Relaxed surfaces of HfTi3 (P63/mmc)

Miller indices refer to the conventional cell with roughly a = 6.0 Å, c = 4.7 Å. A slab's termination, or an adsorbate's site, needn't be the most stable one. Unless it was free, the lattice is the bulk crystal's, which may come from another functional.

A (0001) slab (4 Hf and 12 Ti atoms), relaxed in RPBE:
16
Lattice="6.0931 0 0 -3.0466 5.2768 0 0 0 22.1831" pbc="T T F"
Ti 0 1.659 7.621
Hf 3.047 1.759 7.567
Ti -1.61 4.447 7.621
Ti 1.61 4.447 7.621
Ti 1.495 0.863 9.832
Ti 4.598 0.863 9.832
Hf 0 3.518 9.832
Ti 3.047 3.55 9.832
Ti 0 1.727 12.351
Hf 3.047 1.759 12.351
Ti -1.551 4.414 12.351
Ti 1.551 4.414 12.351
Ti 1.437 0.83 14.563
Ti 4.656 0.83 14.563
Hf 0 3.518 14.616
Ti 3.047 3.618 14.563

A (0001) slab with CO added as an adsorbate (1 C, 4 Hf, 1 O and 12 Ti atoms), relaxed in RPBE with the first 8 atoms held:
18
Lattice="6.0931 0 0 -3.0466 5.2768 0 0 0 22.1831" pbc="T T F"
Hf 3.047 1.759 6.317
Ti 0 1.659 6.371
Ti -1.61 4.447 6.371
Ti 1.61 4.447 6.371
Ti 1.495 0.863 8.582
Ti 4.598 0.863 8.582
Hf 0 3.518 8.582
Ti 3.047 3.55 8.582
Hf 3.083 1.78 11.001
Ti 0.024 1.711 11.125
Ti -1.555 4.442 11.125
Ti 1.47 4.367 11.097
Ti 4.632 0.773 13.325
Ti 2.983 3.626 13.326
Ti 1.578 0.913 13.372
Hf -0.115 3.453 13.479
C 3.091 1.785 14.337
O 4.27 2.466 14.611

A (0001) slab with CO added as an adsorbate (1 C, 4 Hf, 1 O and 12 Ti atoms), relaxed in RPBE with the first 8 atoms held:
18
Lattice="6.0931 0 0 -3.0466 5.2768 0 0 0 22.1831" pbc="T T F"
Hf 3.047 1.759 6.317
Ti 0 1.659 6.371
Ti -1.61 4.447 6.371
Ti 1.61 4.447 6.371
Ti 1.495 0.863 8.582
Ti 4.598 0.863 8.582
Hf 0 3.518 8.582
Ti 3.047 3.55 8.582
Ti 0 1.66 11.02
Hf 3.046 1.862 11.071
Ti -1.553 4.441 11.098
Ti 1.552 4.441 11.098
Ti 1.6 0.849 13.357
Ti 4.494 0.849 13.356
Hf 0 3.435 13.39
Ti 3.046 3.711 13.417
C 0 1.602 14.468
O 0 0.217 14.617

A (0001) slab with CO added as an adsorbate (1 C, 4 Hf, 1 O and 12 Ti atoms), relaxed in RPBE with the first 8 atoms held:
18
Lattice="6.0931 0 0 -3.0466 5.2768 0 0 0 22.1831" pbc="T T F"
Hf 3.047 1.759 6.317
Ti 0 1.659 6.371
Ti -1.61 4.447 6.371
Ti 1.61 4.447 6.371
Ti 1.495 0.863 8.582
Ti 4.598 0.863 8.582
Hf 0 3.518 8.582
Ti 3.047 3.55 8.582
Hf 2.978 1.719 11.051
Ti -0.025 1.782 11.129
Ti -1.515 4.364 11.129
Ti 1.578 4.429 11.084
Ti 4.588 0.922 13.339
Ti 3.092 3.512 13.339
Ti 1.337 0.772 13.461
Hf 0.128 3.592 13.494
C 2.948 5.22 14.546
O 1.761 4.535 14.759
